Relaxed structures: amorphous SiO2/HfO2 with an oxide layer of 75% Ho and 25% B

Each slab has the added oxide between SiO2 below and HfO2 above. Learned potentials melted, quenched and relaxed it. DFT then relaxed only its middle, for up to 12 steps.

A slab (B2Hf24Ho6O108Si24), relaxed in r2SCAN:
164
Lattice="10.5 0 0 0 10.5 0 0 0 29" pbc="T T F"
O 8.34 2.939 5.119
O 9.342 5.638 5.358
O 2.795 9.296 5.549
O 4.373 0.968 5.707
O 0.444 3.66 5.717
O 0.24 7.899 5.682
Si 9.357 4.074 5.804
O 2.63 5.498 5.823
O 7.881 7.636 6.079
O 5.598 9.187 6.129
O 5.832 3.13 6.247
Si 9.432 7.019 6.226
O 2.979 3.093 6.323
Si 4.148 9.952 6.254
Si 1.805 4.212 6.448
O 5.072 6.774 6.416
Si 1.552 8.604 6.421
Si 7.42 2.819 6.527
Si 4.413 2.364 6.555
Si 6.339 7.835 6.693
Si 3.541 6.37 6.871
O 8.438 3.956 7.203
O 2.469 7.542 7.286
O 0.802 9.751 7.285
O 7.462 1.465 7.46
O 9.897 6.681 7.766
O 3.784 10.035 7.846
O 1.189 4.68 7.905
O 4.423 2.023 8.143
O 3.766 5.393 8.146
O 6.7 7.83 8.271
Si 0.62 0.262 8.524
O 9.77 1.144 8.511
O 1.883 1.278 8.525
Si 3.447 0.871 8.708
Si 0.252 5.694 8.766
Si 8.202 1.289 8.915
Si 7.31 8.853 9.414
O 7.463 10.459 9.412
O 8.84 8.344 9.452
O 8.015 2.668 9.642
O 9.853 4.69 9.722
Si 4.262 5.268 9.701
O 0.706 6.956 9.758
O 0.6 9.701 9.793
O 5.447 4.232 10.123
Si 10.327 8.302 10.103
O 3.849 0.725 10.299
O 4.91 6.648 10.264
O 2.902 4.85 10.438
Si 9.037 3.551 10.583
O 6.267 8.76 10.683
Si 5.92 7.3 11.331
Si 6.274 3.732 11.445
O 5.905 2.121 11.495
O 9.777 2.475 11.487
O 7.816 4.214 11.461
O 7.487 6.809 11.546
Si 4.348 1.539 11.628
O 9.915 8.243 11.676
O 3.305 2.749 11.923
Si 2.584 4.234 11.913
O 1.01 4.349 12.213
Si 8.605 7.629 12.39
O 5.229 7.351 12.792
O 5.772 4.151 12.943
O 4.609 0.639 12.976
O 3.163 5.228 13.066
O 7.761 8.804 13.221
O 9.335 6.659 13.483
Ho 10.078 2.19 13.567
O 1.549 1.174 13.73
Ho 5.386 9.278 13.731
Ho 1.074 5.645 13.917
O 9.271 0.267 14.252
B 1.956 0.071 14.401
Ho 6.01 2.344 14.366
Ho 4.937 5.539 14.372
O 1.705 9.232 14.361
O 8.231 2.966 14.607
Si 8.315 9.596 14.642
O 0.939 3.745 14.762
O 3.985 3.299 15.046
O 7.135 6.254 14.99
Si 8.651 6.737 15.021
O 2.779 6.696 15.218
O 6.838 10.124 15.188
O 2.782 0.4 15.508
Hf 2.161 2.413 15.488
O 8.892 8.294 15.46
O 4.541 8.851 15.639
O 9.645 5.615 15.675
O 6.25 4.017 15.841
O 0.382 1.707 16.224
Hf 8.207 4.141 16.184
Hf 2.544 8.917 16.216
O 5.351 1.561 16.43
B 3.196 6.329 16.468
O 4.221 5.474 16.718
Hf 4.744 3.418 17.08
Hf 5.501 10.137 17.083
O 2.786 2.88 17.467
O 2.6 7.062 17.466
O 8.575 2.675 17.605
O 1.11 9.703 17.579
O 8.643 9.956 17.599
Hf 10.05 0.837 17.692
O 8.092 5.791 17.768
O 3.667 9.839 17.815
O 6.207 8.528 18.31
O 5.96 3.859 18.641
O 6.337 0.72 18.738
O 0.716 4.622 18.996
Hf 9.592 5.897 19.105
Ho 6.555 6.451 19.104
O 0.793 1.238 19.195
O 0.48 7.28 19.248
Hf 7.645 9.666 19.239
Hf 7.385 2.563 19.268
Hf 1.974 2.886 19.341
Hf 2.267 9.962 19.256
Hf 2.163 6.32 19.354
O 8.635 0.965 19.822
O 3.213 1.137 19.839
O 3.212 4.523 19.806
O 8.325 7.694 19.774
O 8.462 4.38 19.897
O 3.12 8.05 19.866
O 7.223 2.714 21.447
O 7.224 6.214 21.447
O 7.223 9.716 21.448
O 1.972 2.715 21.457
O 1.973 6.214 21.458
O 1.972 9.716 21.458
O 9.751 2.711 21.648
O 9.751 6.212 21.646
O 9.749 9.71 21.649
O 4.498 2.71 21.653
O 4.498 6.209 21.651
O 4.498 9.71 21.653
Hf 3.385 0.961 21.945
Hf 8.637 0.961 21.933
Hf 3.385 4.46 21.944
Hf 8.637 4.461 21.932
Hf 3.386 7.96 21.943
Hf 8.637 7.96 21.932
Hf 0.72 2.71 23.04
Hf 5.974 2.709 23.034
Hf 0.719 6.21 23.04
Hf 5.974 6.209 23.033
Hf 0.72 9.709 23.04
Hf 5.974 9.709 23.035
O 2.014 0.963 23.417
O 7.267 0.963 23.405
O 2.014 4.46 23.416
O 7.267 4.462 23.403
O 2.015 7.962 23.414
O 7.266 7.962 23.402
O 4.827 0.959 23.465
O 10.073 0.96 23.46
O 4.827 4.46 23.465
O 10.073 4.461 23.462
O 4.827 7.959 23.465
O 10.072 7.959 23.462

A slab (B2Hf24Ho6O108Si24), relaxed in r2SCAN:
164
Lattice="10.5 0 0 0 10.5 0 0 0 29" pbc="T T F"
O 6.88 1.986 5.306
O 9.453 3.037 5.296
O 0.9 5.006 5.4
O 8.8 5.603 5.521
O 7.811 8.13 5.542
O 8.746 0.333 5.679
O 3.539 5.602 5.698
O 6.226 5.941 5.8
Si 8.409 1.913 5.882
Si 9.922 4.499 5.916
O 1.839 7.519 5.91
O 4.389 0.881 5.959
O 4.967 3.49 6.005
Si 7.684 6.596 6.143
Si 5.539 1.998 6.229
Si 2.026 5.938 6.163
O 10.185 8.838 6.229
O 2.057 10.131 6.211
Si 4.941 5.082 6.316
Si 8.664 9.329 6.29
Si 1.22 8.806 6.653
Si 3.386 0.126 7
O 8.416 2.32 7.453
O 10.035 4.465 7.545
O 3.985 9.291 7.686
O 5.978 1.661 7.775
O 1.813 5.718 7.764
O 7.998 6.759 7.757
O 8.048 9.364 7.81
O 4.933 5.23 7.92
O 3.024 1.074 8.244
O 1.68 3.224 8.342
O 1.264 8.725 8.274
Si 0.859 4.606 8.459
O 5.887 7.891 8.469
Si 7.259 2.281 8.569
Si 7.469 8.053 8.609
Si 4.512 8.521 8.987
Si 2.833 2.4 9.088
O 6.778 3.744 9.135
Si 5.287 4.377 9.231
O 4.177 3.217 9.35
O 3.556 7.299 9.47
O 7.585 1.294 9.764
Si 1.017 9.116 9.82
O 0.46 4.812 9.985
O 0.341 0.107 10.133
O 7.861 8.103 10.158
O 4.877 9.351 10.39
O 2.347 1.917 10.535
O 5.095 5.37 10.495
O 0.288 7.9 10.613
O 2.345 9.587 10.696
Si 3.895 6.419 10.8
Si 1.651 0.571 11.068
Si 7.968 1.252 11.333
O 2.563 5.658 11.263
Si 1.156 4.939 11.428
O 9.115 2.302 11.64
Si 7.875 8.764 11.645
O 8.476 10.24 11.627
O 4.288 7.377 12.016
Si 4.875 8.892 11.99
Si 10.399 7.441 12.128
O 6.63 1.514 12.214
O 10.443 5.785 12.21
O 1.27 3.705 12.411
O 6.449 8.768 12.375
O 8.888 7.834 12.505
O 1.691 0.798 12.648
Ho 9.465 3.649 13.117
O 0.965 7.853 13.249
O 4.163 9.635 13.271
O 4.692 2.759 13.518
Si 6.167 2.132 13.652
Ho 2.607 2.542 13.809
O 7.373 3.192 14.11
Ho 1.803 9.719 14.151
O 0.233 2.418 14.416
O 6.112 0.886 14.74
O 10.387 10.059 14.905
Ho 0.955 6.62 15.149
O 9.512 4.912 15.166
O 5.704 5.6 15.167
Hf 4.843 9.957 15.238
O 3.101 0.772 15.363
O 1.973 4.535 15.475
O 2.499 8.126 15.508
O 5.448 8 15.567
B 5.145 6.648 15.792
Ho 7.315 4.446 15.949
O 9.822 7.955 15.939
B 9.927 9.347 15.903
Hf 0.189 3.501 15.95
O 4.201 6.354 16.867
O 9.38 2.531 17.099
O 9.412 9.992 17.082
O 6.751 2.685 17.247
O 4.165 9.85 17.171
O 4 2.857 17.252
O 1.558 6.378 17.337
O 6.795 9.962 17.274
O 1.51 2.789 17.396
O 7.069 6.193 17.361
Ho 8.029 8.095 17.366
O 1.635 9.842 17.42
Hf 2.939 1.069 17.544
Hf 2.916 4.564 17.496
Hf 2.885 8.112 17.538
Hf 8.043 1.101 17.673
O 9.842 4.633 18.524
Hf 5.515 2.9 18.833
O 9.694 7.957 18.802
Hf 0.142 2.773 18.933
O 4.402 4.705 18.87
Hf 0.32 6.285 18.946
Hf 5.749 6.253 18.867
O 4.433 8.001 18.89
Hf 0.264 9.786 18.864
Hf 5.512 9.776 18.872
O 4.378 1.047 18.989
O 9.558 1.014 19.122
O 1.647 1.091 19.283
O 6.902 1.094 19.339
O 1.774 4.571 19.289
O 1.705 8.091 19.32
O 6.918 8.111 19.315
O 6.816 4.508 19.416
O 0.528 2.81 20.976
O 5.778 2.815 20.984
O 0.526 6.314 20.976
O 5.778 6.315 20.983
O 0.529 9.815 20.98
O 5.78 9.818 20.984
O 3.058 2.817 21.171
O 8.307 2.817 21.178
O 3.058 6.315 21.176
O 8.308 6.318 21.183
O 3.059 9.814 21.175
O 8.309 9.819 21.178
Hf 1.944 1.064 21.457
Hf 7.193 1.068 21.467
Hf 1.946 4.563 21.458
Hf 7.196 4.567 21.468
Hf 1.946 8.065 21.459
Hf 7.196 8.069 21.466
Hf 4.529 2.815 22.567
Hf 9.783 2.815 22.565
Hf 4.532 6.314 22.568
Hf 9.786 6.315 22.567
Hf 4.531 9.815 22.567
Hf 9.783 9.817 22.567
O 0.581 1.066 22.936
O 5.829 1.065 22.944
O 0.581 4.563 22.933
O 5.83 4.566 22.942
O 0.581 8.06 22.936
O 5.83 8.064 22.939
O 3.386 1.067 22.983
O 8.638 1.068 22.992
O 3.386 4.564 22.988
O 8.64 4.566 22.994
O 3.387 8.066 22.989
O 8.639 8.071 22.993

A slab (B2Hf24Ho6O108Si24), relaxed in r2SCAN:
164
Lattice="10.5 0 0 0 10.5 0 0 0 29" pbc="T T F"
O 8.882 0.385 5.006
O 0.942 1.291 5.099
O 3.593 0.827 5.233
O 0.524 9.231 5.228
O 6.196 0.616 5.318
O 0.556 6.672 5.46
Si 10.387 0.167 5.586
O 2.601 3.229 5.741
Si 2.325 1.642 5.842
O 7.774 2.646 5.799
Si 7.65 1.052 5.851
O 9.667 4.363 5.957
O 2.803 8.039 5.965
O 5.389 7.23 6.148
Si 1.197 8.036 6.081
Si 4.857 0.524 6.216
O 7.023 5.058 6.222
Si 0.125 5.529 6.527
Si 8.195 3.984 6.578
O 4.294 5.002 6.553
Si 5.708 5.776 6.809
Si 4.173 8.086 6.825
O 4.696 9.592 6.918
Si 2.924 4.26 6.956
O 10.269 0.291 7.196
O 1.544 5.079 7.186
O 7.701 0.554 7.403
O 2.305 1.253 7.445
O 4.858 1.587 7.474
O 9.619 6.216 7.62
O 0.794 8.129 7.678
O 8.791 8.791 8.1
Si 8.999 10.402 8.106
O 8.339 3.732 8.174
O 3.883 7.493 8.319
Si 3.509 1.893 8.352
O 3.242 3.494 8.361
O 5.988 5.991 8.397
Si 9.894 7.629 8.357
Si 4.989 6.882 9.367
O 8.895 0.281 9.63
Si 8.73 3.903 9.749
O 3.368 1.311 9.865
O 10.349 7.488 9.906
O 9.721 2.663 10.159
O 9.704 5.108 10.191
O 5.677 8.078 10.238
O 0.844 0.534 10.342
O 4.302 5.891 10.439
Si 9.861 1.136 10.542
O 7.364 4.013 10.534
Si 0.188 6.19 10.828
O 1.721 5.614 10.867
Si 2.297 0.819 10.998
Si 3.196 5.329 11.484
O 3.714 3.794 11.764
Si 6.095 8.407 11.787
O 7.167 9.635 11.802
O 2.874 10.034 11.783
O 9.26 0.822 12.036
Ho 6.092 3.792 12.104
O 1.907 1.868 12.193
O 10.341 6.638 12.326
O 6.642 6.96 12.313
O 6.733 1.784 12.402
Si 7.672 0.502 12.543
O 4.903 8.824 12.799
O 3.388 6.067 12.944
Si 3.649 9.782 13.227
B 7.401 6.345 13.279
Hf 3.268 2.585 13.529
O 7.213 5.024 13.545
O 4.335 0.766 13.671
Ho 0.168 1.129 13.843
Si 9.961 7.152 13.798
O 8.353 7.06 13.941
O 7.962 0.214 14.111
O 4.741 4.066 14.162
O 10.229 8.72 14.166
O 9.923 2.93 14.325
O 2.694 9.155 14.347
O 2.271 4.2 14.447
Si 3.541 5.23 14.354
O 2.084 1.644 14.778
O 0.307 6.351 14.919
Ho 6.005 0.59 15.542
O 3.764 6.136 15.641
Ho 0.174 4.194 15.714
Hf 8.896 9.606 15.695
O 0.285 0.052 15.797
Ho 6.797 4.595 15.758
Ho 1.317 8.23 15.837
O 6.793 9.028 15.884
O 6.563 6.659 15.972
O 6.017 2.587 16.221
B 6.188 7.875 16.316
O 4.021 0.154 16.464
Hf 2.086 0.997 16.6
O 8.129 0.634 16.749
O 8.652 4.317 16.894
O 9.473 8.233 16.918
O 0.894 2.626 17.154
O 5.109 8.018 17.225
O 1.942 6.526 17.417
O 3.327 2.523 17.618
O 1.947 9.61 17.602
O 5.37 4.742 17.671
Hf 4.007 6.251 17.667
Hf 5.242 2.749 18.04
O 5.825 0.701 18.23
Hf 4.286 9.724 18.235
O 9.864 6.248 18.469
Hf 7.952 0.701 18.706
Hf 8.738 4.649 18.874
Hf 8.998 8.035 18.943
O 9.641 10.008 18.866
Hf 1.705 2.902 19
O 2.998 4.78 19.134
O 3.471 7.881 19.088
O 3.11 0.618 19.229
O 7.363 2.745 19.158
Hf 1.241 6.199 19.249
O 7.251 9.376 19.305
O 0.322 4.289 19.428
O 7.506 6.201 19.352
Hf 1.123 9.974 19.455
O 0.66 1.374 19.637
O 0.469 8.028 19.745
O 4.936 2.726 20.278
O 4.898 9.698 20.44
O 4.94 6.186 20.48
O 8.25 0.923 20.913
O 2.573 2.742 21.043
O 8.346 4.359 20.962
Hf 3.94 4.499 21.049
O 8.39 7.955 20.996
Hf 3.946 0.964 21.075
O 2.441 6.244 21.075
Hf 3.989 7.911 21.084
O 2.439 9.648 21.096
Hf 6.855 2.692 21.32
Hf 6.854 6.196 21.32
Hf 6.855 9.693 21.323
O 5.965 0.943 21.945
O 5.966 4.444 21.938
O 5.964 7.943 21.947
O 10.44 2.683 21.977
O 10.439 6.189 21.979
O 10.439 9.687 21.988
Hf 9.377 0.941 22.693
Hf 9.379 4.442 22.68
Hf 9.377 7.942 22.689
O 3.017 0.939 22.866
Hf 1.691 2.688 22.913
O 3.019 4.443 22.865
Hf 1.692 6.19 22.915
O 3.021 7.942 22.876
Hf 1.692 9.687 22.919
O 8.163 2.691 23.039
O 8.161 6.186 23.035
O 8.16 9.687 23.046
O 0.651 0.942 23.762
O 0.652 4.436 23.753
O 0.65 7.936 23.76

A slab (B2Hf24Ho6O108Si24), relaxed in r2SCAN:
164
Lattice="10.5 0 0 0 10.5 0 0 0 29" pbc="T T F"
O 8.595 2.858 5.48
O 10.207 0.818 5.744
O 0.786 3.398 5.656
O 5.875 2.416 5.801
O 2.65 5.409 5.819
O 3.262 2.797 5.955
O 3.583 8.041 6.028
O 1.741 9.798 6.02
Si 10.053 2.413 6.082
O 4.184 0.282 6.24
Si 7.246 3.088 6.381
Si 2.167 3.931 6.36
O 9.866 8.601 6.439
Si 4.482 1.883 6.486
O 5.073 6.066 6.592
Si 3.532 6.531 6.632
O 7.477 7.368 6.63
Si 3.209 9.513 6.616
Si 0.245 10.005 6.554
O 7.181 4.684 6.664
Si 6.567 6.095 7.167
Si 8.673 8.107 7.463
O 10.048 2.59 7.692
O 7.49 2.323 7.79
O 2.063 4.099 7.994
O 4.572 2.184 8.075
O 0.291 10.341 8.145
O 2.935 6.519 8.153
O 3.147 9.309 8.218
O 8.343 9.506 8.257
Si 8.811 2.454 8.712
O 8.938 7.068 8.732
O 6.499 6.269 8.788
Si 2.335 5.307 9.065
Si 9.527 10.202 9.154
Si 4.952 1.948 9.64
O 4.952 0.281 9.726
O 8.969 1.138 9.652
Si 3.566 9.852 9.718
O 8.817 3.628 9.795
O 0.926 5.836 9.755
Si 7.661 6.708 9.795
O 6.226 2.952 10.072
O 3.419 4.909 10.135
O 2.407 0.333 10.254
O 10.116 9.433 10.4
Si 7.462 3.797 10.719
O 7.251 7.972 10.695
O 3.916 2.398 10.81
O 7.543 5.418 10.824
O 3.619 8.626 10.827
O 1.313 2.479 11.232
Si 2.594 1.538 11.347
Si 0.749 6.207 11.307
O 10.287 7.423 11.84
O 2.228 6.588 11.861
Si 10.015 9.052 11.954
O 7.887 3.135 12.118
Ho 3.958 4.926 12.144
Ho 10.104 2.961 12.216
O 0.09 5.01 12.161
Si 3.22 7.882 12.215
Si 7.282 8.312 12.311
O 8.533 9.377 12.451
O 2.902 1.035 12.824
O 6.02 9.204 12.795
O 0.556 9.95 12.779
O 4.324 7.045 13.026
O 7.582 7.006 13.153
O 2.435 8.658 13.406
O 5.638 4.34 13.505
B 1.523 9.665 13.735
Ho 9.396 6.115 13.826
O 3.183 3.887 13.905
O 6.532 0.871 14.235
Ho 7.077 2.87 14.169
O 9.505 3.522 14.314
Si 5.928 9.905 14.281
O 9.873 8.009 14.57
Si 4.527 4.266 14.766
O 4.397 9.765 14.82
Ho 3.106 1.491 14.893
O 1.58 10.243 14.941
Hf 4.018 7.692 15.348
O 0.515 5.372 15.411
O 4.422 5.743 15.422
O 6.705 8.925 15.358
O 4.949 2.84 15.491
Si 0.081 3.803 15.537
O 1.245 2.686 15.555
O 8.222 6.068 15.783
Hf 8.539 8.23 15.946
O 7.241 3.888 16.069
O 2.285 7.588 16.294
B 7.696 5.087 16.59
O 8.364 10.098 16.999
O 2.723 1.056 17.115
O 9.989 3.734 17.08
O 4.846 8.144 17.147
Ho 1.303 9.656 17.1
Hf 1.081 6.22 17.293
O 10.243 7.881 17.281
O 5.485 0.813 17.44
O 0.061 0.865 17.465
Hf 6.069 2.788 17.568
O 4.768 4.224 17.6
O 1.934 4.404 17.625
O 7.557 7.71 17.743
Hf 6.465 9.474 17.739
Hf 1.292 2.446 17.752
O 7.663 5.101 17.966
O 7.9 2.396 18.545
O 2.717 9.522 18.749
Hf 9.077 0.672 18.806
O 2.438 6.467 18.797
Hf 3.875 0.807 18.874
Hf 9.078 4.102 18.919
Hf 3.528 4.543 18.993
Hf 3.905 7.829 18.956
Hf 9.074 7.982 19.01
O 10.142 5.989 19.14
O 2.69 2.509 19.213
O 5.234 2.444 19.42
O 10.399 2.555 19.403
O 5.173 9.529 19.399
O 10.364 9.52 19.373
O 7.774 9.663 19.354
O 4.919 6.105 19.481
O 9.199 0.798 21.045
O 3.944 4.296 21.049
O 9.193 4.298 21.046
O 9.196 7.789 21.049
O 3.948 0.792 21.051
O 3.947 7.796 21.052
O 1.224 0.791 21.247
O 6.476 0.792 21.238
O 6.472 4.292 21.239
O 1.224 7.786 21.25
O 6.473 7.793 21.24
O 1.222 4.292 21.252
Hf 0.109 2.541 21.533
Hf 5.358 2.541 21.53
Hf 0.108 6.039 21.539
Hf 5.357 6.042 21.529
Hf 0.111 9.539 21.532
Hf 5.357 9.543 21.533
Hf 2.695 0.789 22.637
Hf 7.945 0.792 22.628
Hf 2.696 4.29 22.637
Hf 7.942 4.291 22.63
Hf 2.695 7.788 22.639
Hf 7.943 7.791 22.631
O 3.988 2.541 23.003
O 9.236 2.544 23.001
O 3.991 6.042 23.005
O 9.237 6.041 23.01
O 3.989 9.544 23.008
O 9.237 9.545 22.999
O 1.547 2.54 23.063
O 6.795 2.542 23.056
O 1.548 6.039 23.069
O 6.796 6.042 23.054
O 1.546 9.538 23.062
O 6.796 9.542 23.057

A slab (B2Hf24Ho6O108Si24), relaxed in r2SCAN:
164
Lattice="10.5 0 0 0 10.5 0 0 0 29" pbc="T T F"
O 2.804 2.815 5.434
O 8.186 3.61 5.416
O 4.209 0.537 5.645
O 5.684 2.677 5.582
O 9.304 6.249 5.672
O 7.726 0.898 5.8
O 0.268 4.088 5.755
O 0.856 7.983 5.857
Si 4.201 2.12 6.008
Si 7.235 2.443 6.09
Si 9.264 4.665 6.089
O 8.827 8.846 6.099
O 6.186 9.282 6.078
O 3.549 8.567 6.165
Si 1.425 3.113 6.326
Si 9.853 7.605 6.409
Si 4.667 9.713 6.466
Si 7.643 9.903 6.491
O 0.707 1.694 6.72
Si 2.077 8.446 6.841
O 1.689 9.894 7.445
O 4.124 2.274 7.613
O 8.797 4.752 7.644
O 7.365 2.613 7.713
O 1.978 3.761 7.711
Si 0.971 0.713 8.003
O 10.065 7.369 8.035
O 2.145 7.383 8.073
O 4.688 10.034 8.055
O 7.71 10.076 8.102
Si 2.926 2.761 8.58
Si 7.881 3.848 8.63
O 10.11 0.345 8.766
O 7.535 7.466 8.768
O 6.603 4.923 8.884
O 5.027 7.284 8.873
O 1.993 1.491 9.01
Si 0.854 7.152 9.038
Si 6.385 6.45 9.339
Si 4.74 8.868 9.255
Si 7.585 9.004 9.259
O 0.674 8.582 9.85
O 3.6 3.404 9.904
O 8.447 3.396 10.03
O 1.002 6.017 10.131
O 6.156 9.263 10.064
Si 10.208 9.848 10.134
O 3.55 8.935 10.322
O 8.671 9.252 10.404
O 0.474 3.336 10.782
O 6.549 6.515 10.983
Si 9.484 3.688 11.257
O 0.109 0.147 11.412
Si 4.178 3.394 11.42
O 5.421 2.344 11.635
O 9.487 5.309 11.649
Si 0.449 6.001 11.669
O 4.185 0.384 11.803
O 4.726 4.871 11.854
Si 3.64 9.366 11.915
B 5.376 1.024 12.041
Ho 0.936 1.875 12.25
Si 6.237 5.418 12.255
O 0.319 7.516 12.289
Ho 6.697 8.657 12.29
O 9.333 2.667 12.521
O 3.027 2.94 12.469
O 7.193 4.206 12.513
O 6.46 0.444 12.616
O 2.179 9.457 12.577
O 1.47 5.263 12.685
O 4.604 8.382 12.724
Si 1.175 8.445 13.321
O 6.295 6.523 13.475
O 8.424 8.454 13.459
Ho 7.633 2.334 13.776
Si 1.493 5.803 14.243
O 2.087 7.358 14.16
O 0.271 9.306 14.344
O 1.286 2.2 14.433
Hf 3.094 3.036 14.507
Si 9.122 9.47 14.531
O 8.804 0.527 14.558
O 3.937 1.216 14.769
O 2.795 5.087 14.908
O 0.044 5.775 14.861
Ho 8.435 6.387 14.88
Ho 4.452 6.87 14.912
O 5.127 3.485 15.005
O 8.078 4.181 15.131
O 4.003 8.795 15.559
O 8.692 8.56 15.836
O 6.853 1.773 16.182
O 6.241 6.132 16.164
Hf 6.513 4.199 16.281
Ho 0.936 1.272 16.368
Hf 4.843 1.647 16.392
O 2.829 2.579 16.723
O 9.835 2.619 16.947
O 9.061 6.322 17.075
O 3.89 6.867 17.364
Hf 3.448 8.868 17.362
O 9.784 10.453 17.401
O 4.649 0.011 17.573
O 5.086 3.389 17.65
Hf 8.338 1.409 17.681
O 1.694 9.669 17.668
Hf 9.617 4.557 17.794
Hf 8.601 8.313 17.822
O 7.702 3.618 17.994
O 7.249 9.798 18.079
O 1.022 4.392 18.396
Hf 2.558 3.23 18.706
O 1.481 1.583 18.769
O 7.134 7.195 18.837
Hf 5.028 6.566 18.928
O 6.856 1.521 19.153
Hf 0.365 10.426 19.154
Hf 5.731 10.405 19.245
Hf 6.011 3.285 19.398
O 4.516 8.531 19.384
O 9.398 1.316 19.518
O 3.98 4.864 19.496
O 8.855 5.423 19.54
O 9.696 8.652 19.452
O 4.36 1.693 19.581
B 7.605 6.13 19.71
O 6.465 5.242 19.754
O 2.521 3.26 21.131
O 7.771 3.268 21.134
O 2.526 6.766 21.13
O 7.774 6.765 21.135
O 2.524 10.272 21.134
O 7.775 10.265 21.134
O 5.049 3.264 21.328
O 10.299 3.266 21.33
O 5.052 6.766 21.331
O 10.302 6.764 21.324
O 5.054 10.266 21.325
O 10.301 10.265 21.332
Hf 3.935 1.514 21.618
Hf 9.187 1.515 21.618
Hf 3.938 5.015 21.613
Hf 9.185 5.015 21.618
Hf 3.939 8.517 21.616
Hf 9.188 8.514 21.618
Hf 1.273 3.264 22.717
Hf 6.52 3.264 22.718
Hf 1.274 6.763 22.713
Hf 6.524 6.764 22.721
Hf 1.273 10.265 22.719
Hf 6.522 10.265 22.718
O 0.124 1.516 23.145
O 2.566 1.516 23.093
O 5.373 1.514 23.144
O 7.814 1.517 23.089
O 0.126 5.018 23.143
O 2.568 5.014 23.084
O 5.375 5.015 23.142
O 7.817 5.017 23.093
O 0.127 8.512 23.144
O 2.567 8.517 23.085
O 5.376 8.518 23.146
O 7.818 8.515 23.091

A slab (B2Hf24Ho6O108Si24), relaxed in r2SCAN:
164
Lattice="10.5 0 0 0 10.5 0 0 0 29" pbc="T T F"
O 7.322 1.73 5.242
O 6.641 9.567 5.322
O 9.236 10.458 5.351
O 7.495 7.1 5.508
O 0.609 8.67 5.467
O 7.77 4.581 5.56
O 1.306 0.767 5.711
Si 7.697 0.242 5.795
O 10.034 6.24 5.774
O 4.83 7.526 5.91
O 2.22 6.694 5.968
Si 0.179 10.134 6.006
Si 7.357 3.101 6.149
Si 6.352 8.117 6.054
O 3.028 2.708 6.181
Si 8.454 5.959 6.151
O 4.219 4.967 6.27
Si 0.727 7.261 6.268
Si 3.73 6.478 6.535
O 5.844 3.1 6.766
Si 1.938 1.7 6.883
Si 4.263 3.494 6.937
O 8.655 2.882 7.078
O 7.672 0.173 7.429
O 6.643 8.289 7.637
O 0.143 10.117 7.636
O 0.671 2.4 7.684
O 8.443 6.073 7.784
O 0.541 7.594 7.869
O 2.887 0.908 7.969
O 3.634 6.554 8.132
Si 9.725 2.888 8.265
Si 7.491 9.409 8.438
O 3.903 3.24 8.53
Si 0.024 8.908 8.717
O 10.012 4.357 8.9
O 8.909 8.794 8.958
Si 3.457 1.808 9.181
Si 9.152 5.672 9.223
O 4.011 8.831 9.366
O 9.287 1.962 9.538
Si 3.598 7.261 9.611
O 6.578 9.728 9.712
O 4.662 0.945 9.813
O 0.891 9.463 9.92
O 7.877 5.311 10.129
Si 5.025 9.873 10.098
O 10.139 6.561 10.237
O 2.398 2.131 10.355
O 2.183 7.069 10.425
O 4.719 6.598 10.56
Si 8.721 1.488 10.995
O 7.143 1.671 11.116
O 9.297 10.449 11.247
Si 0.819 6.977 11.317
Si 0.287 9.843 11.384
Si 7.581 5.434 11.711
O 4.841 9.608 11.666
Si 2.162 1.76 11.919
O 6.034 4.729 11.853
Si 5.364 6.327 12.021
O 1.301 0.393 12.068
O 6.927 6.897 12.062
O 0.35 8.372 12.053
O 9.297 2.204 12.329
Ho 5.698 2.581 12.297
O 3.683 1.419 12.501
O 8.746 4.84 12.59
O 1.488 3.004 12.652
O 0.999 6.036 12.664
Si 4.503 10.467 12.988
O 4.453 6.47 13.273
Hf 10.216 3.643 13.367
O 5.827 0.628 13.57
O 3.415 9.65 13.784
O 6.65 2.993 14.122
Si 0.996 6.277 14.337
Ho 7.932 1.141 14.418
O 10.303 5.268 14.793
O 0.847 7.799 14.849
O 9.764 2.471 14.883
O 2.378 5.616 14.947
O 6.106 8.166 14.961
O 0.415 0.013 15.199
B 2.768 4.283 15.229
B 7.401 8.352 15.157
Hf 2.174 9.494 15.246
O 8.027 9.623 15.16
O 4.13 4.137 15.264
O 1.865 3.318 15.493
Ho 4.759 6.652 15.453
O 8.304 7.346 15.509
Hf 5.928 3.415 15.94
O 6.572 5.212 16.069
O 2.686 0.695 16.239
Hf 0.751 1.789 16.23
O 3.255 8.184 16.223
Ho 9.777 8.798 16.317
O 7.374 1.901 16.391
Ho 8.768 5.39 16.428
O 10.013 3.318 17.439
O 9.828 0.495 17.521
O 4.822 2.808 17.631
O 9.776 6.831 17.584
O 1.078 8.941 17.696
O 4.806 7.002 17.78
O 4.867 10.152 17.872
Hf 8.513 2.05 18.041
Hf 3.576 1.172 18.051
O 1.657 1.907 18.234
Hf 3.175 8.348 18.214
O 7.433 3.844 18.339
O 2.189 6.793 18.952
O 7.128 8.516 19.119
O 2.584 10.185 19.174
Hf 0.585 10.43 19.186
O 7.102 1.378 19.315
Ho 0.648 3.477 19.346
Hf 0.283 7.025 19.267
Hf 5.84 3.255 19.382
Hf 5.854 6.98 19.377
Hf 6.082 10.146 19.434
O 9.947 1.707 19.833
O 5.091 5.073 19.849
O 4.563 1.62 19.892
O 10.053 5.248 19.891
O 4.622 8.507 19.913
O 10.068 8.805 19.899
O 0.662 3.392 21.546
O 5.91 3.397 21.539
O 0.663 6.898 21.545
O 5.911 6.893 21.537
O 0.663 10.394 21.549
O 5.912 10.394 21.539
O 3.381 3.395 21.731
O 8.636 3.396 21.739
O 3.385 6.896 21.739
O 8.634 6.898 21.733
O 3.384 10.398 21.732
O 8.637 10.395 21.739
Hf 4.501 1.647 22.018
Hf 9.752 1.646 22.031
Hf 4.498 5.144 22.02
Hf 9.748 5.148 22.024
Hf 4.501 8.647 22.018
Hf 9.753 8.645 22.029
Hf 1.914 3.393 23.128
Hf 7.162 3.395 23.125
Hf 1.914 6.895 23.129
Hf 7.162 6.895 23.124
Hf 1.919 10.394 23.13
Hf 7.165 10.394 23.125
O 0.62 1.646 23.506
O 3.064 1.645 23.548
O 5.869 1.648 23.492
O 0.617 5.149 23.497
O 3.059 5.141 23.549
O 5.864 5.146 23.496
O 8.307 5.148 23.548
O 0.623 8.644 23.504
O 3.065 8.648 23.548
O 5.869 8.646 23.493
O 8.309 1.645 23.552
O 8.311 8.643 23.552
